Relaxed structures: Pm-3m RuAl(110) on Fd-3m PrMg2(110)

4 cells of RuAl(110) on 1 of PrMg2(110), with [001] along [1-10]; the film is strained by +3.1% and +3.1% in the plane and −2.1% along its normal. The learned potential PET-MAD placed the film on the substrate, for up to three pairs of terminations. DFT then relaxed up to 6 Å on each side of the interface, with the rest of the substrate held and the rest of the film rigid, and the same atoms of each slab alone.

The interface (24 Al, 16 Mg, 8 Pr and 24 Ru atoms), relaxed in r2SCAN+rVV10:
72
Lattice="6.1441 0 0 0 8.689 0 0 0 38.4" pbc="T T F"
Mg 3.074 3.111 7.587
Mg 6.14 7.736 7.591
Mg 1.53 5.422 9.049
Pr 3.062 0.011 9.086
Pr 0.006 2.153 9.085
Mg 4.603 5.427 9.054
Mg 3.072 3.235 10.602
Mg 6.143 7.617 10.606
Mg 1.538 1.083 12.143
Mg 4.608 1.086 12.143
Pr 6.138 4.339 12.123
Pr 3.073 6.522 12.119
Mg 3.071 3.263 13.681
Mg 0 7.6 13.687
Pr 3.07 0.069 15.224
Pr 0 2.106 15.219
Mg 1.538 5.435 15.189
Mg 4.608 5.433 15.189
Mg 3.073 3.232 16.769
Mg 0 7.633 16.788
Pr 0.005 4.284 18.188
Pr 3.075 6.576 18.195
Mg 1.534 1.096 18.4
Mg 4.605 1.097 18.4
Ru 6.137 5.432 20.528
Ru 3.065 5.481 20.544
Ru 3.068 1.045 20.581
Ru 6.14 1.18 20.58
Al 1.591 3.238 20.704
Al 4.544 3.239 20.701
Al 1.471 7.675 20.7
Al 4.665 7.677 20.702
Al 1.532 1.113 22.657
Al 4.603 1.113 22.657
Ru 3.068 3.278 22.708
Ru 6.139 3.304 22.673
Al 1.527 5.458 22.655
Al 4.607 5.458 22.654
Ru 3.067 7.61 22.672
Ru 6.14 7.64 22.71
Ru 3.067 1.116 24.714
Ru 6.139 1.113 24.714
Al 1.511 3.286 24.738
Al 4.623 3.286 24.738
Ru 3.067 5.44 24.709
Ru 6.139 5.478 24.71
Al 1.552 7.631 24.738
Al 4.583 7.631 24.738
Al 1.532 1.114 26.77
Al 4.604 1.114 26.77
Ru 3.067 3.288 26.79
Ru 6.139 3.288 26.79
Al 1.532 5.459 26.77
Al 4.604 5.459 26.77
Ru 3.067 7.632 26.79
Ru 6.139 7.632 26.79
Ru 3.069 1.113 28.808
Ru 6.141 1.113 28.808
Al 1.532 3.284 28.845
Al 4.604 3.284 28.845
Ru 3.069 5.457 28.808
Ru 6.141 5.457 28.808
Al 1.532 7.628 28.845
Al 4.604 7.628 28.845
Al 1.533 1.113 30.829
Al 4.606 1.113 30.829
Al 1.533 5.458 30.829
Al 4.606 5.458 30.829
Ru 3.069 3.287 30.85
Ru 6.141 3.287 30.85
Ru 3.069 7.632 30.85
Ru 6.141 7.632 30.85

The slab of Fd-3m PrMg2(110) alone (16 Mg and 8 Pr atoms), relaxed in r2SCAN+rVV10:
24
Lattice="6.1441 0 0 0 8.689 0 0 0 24" pbc="T T F"
Mg 3.074 3.111 6.707
Mg 6.14 7.736 6.711
Pr 3.062 0.011 8.206
Pr 0.006 2.153 8.205
Mg 1.53 5.422 8.169
Mg 4.603 5.427 8.174
Mg 3.072 3.235 9.722
Mg 6.143 7.617 9.726
Pr 6.138 4.339 11.243
Pr 3.073 6.522 11.238
Mg 1.538 1.083 11.263
Mg 4.608 1.086 11.263
Mg 3.071 3.254 12.804
Mg -0.001 7.606 12.804
Pr 0 2.176 14.349
Mg 1.537 5.432 14.306
Mg 4.607 5.431 14.307
Pr 3.072 8.683 14.354
Mg 3.072 3.318 15.93
Mg 0 7.544 15.932
Pr 0 4.281 17.184
Pr 3.073 6.579 17.187
Mg 1.535 1.086 17.278
Mg 4.608 1.087 17.277

The strained slab of Pm-3m RuAl(110) alone (24 Al and 24 Ru atoms), relaxed in r2SCAN+rVV10:
48
Lattice="6.1441 0 0 0 8.689 0 0 0 24" pbc="T T F"
Ru 3.066 1.117 6.875
Ru 6.138 1.117 6.875
Al 1.53 3.29 6.901
Al 4.603 3.29 6.901
Ru 3.066 5.462 6.875
Ru 6.138 5.462 6.875
Al 1.53 7.635 6.901
Al 4.603 7.635 6.901
Al 1.53 1.116 8.904
Al 4.602 1.116 8.904
Ru 3.066 3.288 8.931
Ru 6.138 3.288 8.931
Al 1.53 5.46 8.904
Al 4.602 5.46 8.904
Ru 3.066 7.633 8.931
Ru 6.138 7.633 8.931
Ru 3.066 1.117 10.967
Ru 6.138 1.117 10.967
Al 1.53 3.289 10.973
Al 4.602 3.289 10.973
Ru 3.066 5.462 10.967
Ru 6.138 5.462 10.967
Al 1.53 7.634 10.973
Al 4.602 7.634 10.973
Al 1.53 1.117 13.015
Al 4.602 1.117 13.015
Ru 3.066 3.29 13.035
Ru 6.138 3.29 13.035
Al 1.53 5.462 13.015
Al 4.602 5.462 13.015
Ru 3.066 7.635 13.035
Ru 6.138 7.635 13.035
Ru 3.067 1.115 15.053
Ru 6.139 1.115 15.053
Al 1.53 3.287 15.09
Al 4.602 3.287 15.09
Ru 3.067 5.46 15.053
Ru 6.139 5.46 15.053
Al 1.53 7.631 15.09
Al 4.602 7.631 15.09
Al 1.532 1.116 17.074
Al 4.604 1.116 17.074
Ru 3.068 3.29 17.095
Ru 6.14 3.29 17.095
Al 1.532 5.461 17.074
Al 4.604 5.461 17.074
Ru 3.068 7.634 17.095
Ru 6.14 7.634 17.095

The interface (24 Al, 16 Mg, 8 Pr and 24 Ru atoms), relaxed in r2SCAN+rVV10:
72
Lattice="6.1441 0 0 0 8.689 0 0 0 38.4" pbc="T T F"
Mg 6.141 7.838 7.438
Pr 3.066 0.034 8.904
Mg 1.525 5.519 8.884
Mg 4.604 5.521 8.885
Pr 0.003 2.22 8.987
Mg 3.072 3.253 10.304
Mg 6.142 7.669 10.428
Pr 6.141 4.306 11.85
Mg 1.546 1.1 11.944
Mg 4.602 1.107 11.943
Pr 3.067 6.531 11.924
Mg 3.072 3.258 13.473
Mg 0 7.603 13.473
Pr 3.071 0.009 14.983
Pr 6.142 2.099 15.095
Mg 1.52 5.452 15.067
Mg 4.619 5.453 15.066
Mg 3.07 3.119 16.297
Mg 6.14 7.7 16.598
Pr 6.136 4.487 18.227
Pr 3.067 6.76 18.164
Mg 1.489 1.135 18.421
Mg 4.64 1.136 18.42
Mg 3.063 3.559 18.919
Ru 3.063 1.242 20.651
Ru 6.135 1.259 20.71
Ru 3.062 5.588 20.653
Ru 6.134 5.561 20.728
Al 1.506 7.784 20.817
Al 4.62 7.785 20.818
Al 1.451 3.375 20.979
Al 4.675 3.375 20.979
Al 1.541 1.221 22.785
Al 4.585 1.221 22.785
Al 1.535 5.595 22.808
Al 4.59 5.596 22.808
Ru 3.062 7.749 22.83
Ru 6.135 7.772 22.846
Ru 3.063 3.398 22.89
Ru 6.135 3.416 22.939
Ru 3.063 1.231 24.872
Ru 6.135 1.236 24.866
Al 1.537 3.411 24.936
Al 4.588 3.411 24.936
Ru 3.062 5.579 24.872
Ru 6.135 5.603 24.869
Al 1.537 7.758 24.896
Al 4.588 7.758 24.896
Al 1.527 1.239 26.939
Al 4.599 1.239 26.939
Al 1.527 5.583 26.939
Al 4.599 5.583 26.939
Ru 3.062 3.412 26.958
Ru 6.134 3.412 26.958
Ru 3.062 7.757 26.958
Ru 6.134 7.757 26.958
Ru 3.064 1.237 28.977
Ru 6.136 1.237 28.977
Al 1.527 3.409 29.013
Al 4.599 3.409 29.013
Ru 3.064 5.582 28.977
Ru 6.136 5.582 28.977
Al 1.527 7.753 29.013
Al 4.599 7.753 29.013
Al 1.529 1.238 30.997
Al 4.601 1.238 30.997
Ru 3.064 3.412 31.018
Ru 6.137 3.412 31.018
Al 1.529 5.583 30.997
Al 4.601 5.583 30.997
Ru 3.064 7.756 31.018
Ru 6.137 7.756 31.018

The slab of Fd-3m PrMg2(110) alone (16 Mg and 8 Pr atoms), relaxed in r2SCAN+rVV10:
24
Lattice="6.1441 0 0 0 8.689 0 0 0 25.6" pbc="T T F"
Mg 6.141 7.838 6.765
Pr 3.066 0.034 8.232
Mg 1.525 5.519 8.211
Mg 4.604 5.521 8.213
Pr 0.003 2.22 8.314
Mg 3.072 3.253 9.631
Mg 6.142 7.669 9.755
Pr 6.141 4.306 11.177
Mg 1.546 1.1 11.271
Mg 4.602 1.107 11.271
Pr 3.067 6.531 11.251
Mg 3.072 3.258 12.8
Mg 0 7.603 12.8
Mg 1.521 5.446 14.321
Mg 4.622 5.447 14.32
Pr 3.071 0.002 14.368
Pr 0 2.202 14.369
Mg 3.072 3.311 15.829
Mg 0 7.618 15.926
Pr 3.071 6.545 17.223
Pr 0 4.342 17.349
Mg 1.533 1.119 17.404
Mg 4.611 1.119 17.403
Mg 3.073 3.435 18.832

The interface (24 Al, 16 Mg, 8 Pr and 24 Ru atoms), relaxed in r2SCAN+rVV10:
72
Lattice="6.1441 0 0 0 8.689 0 0 0 35.84" pbc="T T F"
Mg 1.537 1.088 6.832
Mg 4.605 1.081 6.83
Pr 6.14 4.278 6.933
Pr 3.077 6.571 6.927
Mg 3.074 3.318 8.189
Mg 0.001 7.534 8.183
Pr 6.14 2.231 9.709
Pr 3.068 8.629 9.712
Mg 1.537 5.433 9.816
Mg 4.612 5.428 9.817
Mg 3.072 3.258 11.313
Mg 0 7.603 11.313
Mg 1.537 1.088 12.88
Mg 4.61 1.088 12.88
Pr 0.002 4.376 12.898
Pr 3.075 6.49 12.897
Mg 3.075 3.364 14.254
Mg 0.003 7.503 14.255
Pr 0.007 2.246 16.11
Pr 3.079 8.64 16.112
Mg 1.545 5.442 16.377
Mg 4.617 5.443 16.378
Mg 3.081 3.077 16.959
Mg 0.009 7.811 16.959
Ru 3.083 5.392 18.714
Ru 0.011 5.498 18.714
Ru 0.014 1.103 18.752
Ru 3.087 1.098 18.754
Al 1.447 3.304 19.014
Al 4.721 3.303 19.012
Al 1.649 7.587 19.013
Al 4.519 7.586 19.014
Al 1.548 5.445 20.848
Al 4.62 5.445 20.848
Al 1.549 1.101 20.875
Al 4.621 1.101 20.876
Ru 3.084 3.287 20.943
Ru 0.012 7.604 20.944
Ru 0.012 3.277 21.006
Ru 3.084 7.614 21.006
Ru 0.012 5.438 22.95
Ru 3.084 5.453 22.949
Ru 0.013 1.099 22.953
Ru 3.085 1.103 22.953
Al 1.568 3.275 23.009
Al 4.6 3.275 23.009
Al 1.528 7.616 23.009
Al 4.64 7.616 23.009
Al 1.549 1.101 25.025
Al 4.621 1.101 25.025
Ru 0.012 3.274 25.045
Ru 3.084 3.274 25.045
Al 1.549 5.445 25.025
Al 4.621 5.445 25.025
Ru 0.012 7.619 25.045
Ru 3.084 7.619 25.045
Ru 0.014 1.099 27.063
Ru 3.086 1.099 27.063
Al 1.549 3.27 27.1
Al 4.621 3.27 27.1
Ru 0.014 5.444 27.063
Ru 3.086 5.444 27.063
Al 1.549 7.615 27.1
Al 4.621 7.615 27.1
Al 1.551 1.1 29.084
Al 4.623 1.1 29.084
Ru 0.014 3.274 29.105
Ru 3.086 3.274 29.105
Al 1.551 5.444 29.084
Al 4.623 5.444 29.084
Ru 0.014 7.618 29.105
Ru 3.086 7.618 29.105

The slab of Fd-3m PrMg2(110) alone (16 Mg and 8 Pr atoms), relaxed in r2SCAN+rVV10:
24
Lattice="6.1441 0 0 0 8.689 0 0 0 24" pbc="T T F"
Mg 1.537 1.088 6.706
Mg 4.605 1.081 6.704
Pr 6.14 4.278 6.807
Pr 3.077 6.571 6.801
Mg 3.074 3.318 8.063
Mg 0.001 7.534 8.058
Pr 6.14 2.231 9.583
Pr 3.068 8.629 9.586
Mg 1.537 5.433 9.69
Mg 4.612 5.428 9.691
Mg 3.072 3.258 11.187
Mg 0 7.603 11.187
Mg 1.535 1.087 12.676
Mg 4.608 1.087 12.676
Pr 0.001 4.419 12.769
Pr 3.072 6.444 12.766
Mg 3.072 3.273 14.257
Mg 0 7.59 14.257
Pr 6.143 2.194 15.64
Pr 3.072 8.67 15.639
Mg 1.536 5.432 15.892
Mg 4.608 5.432 15.892
Mg 3.072 3.021 17.278
Mg 0.001 7.842 17.277
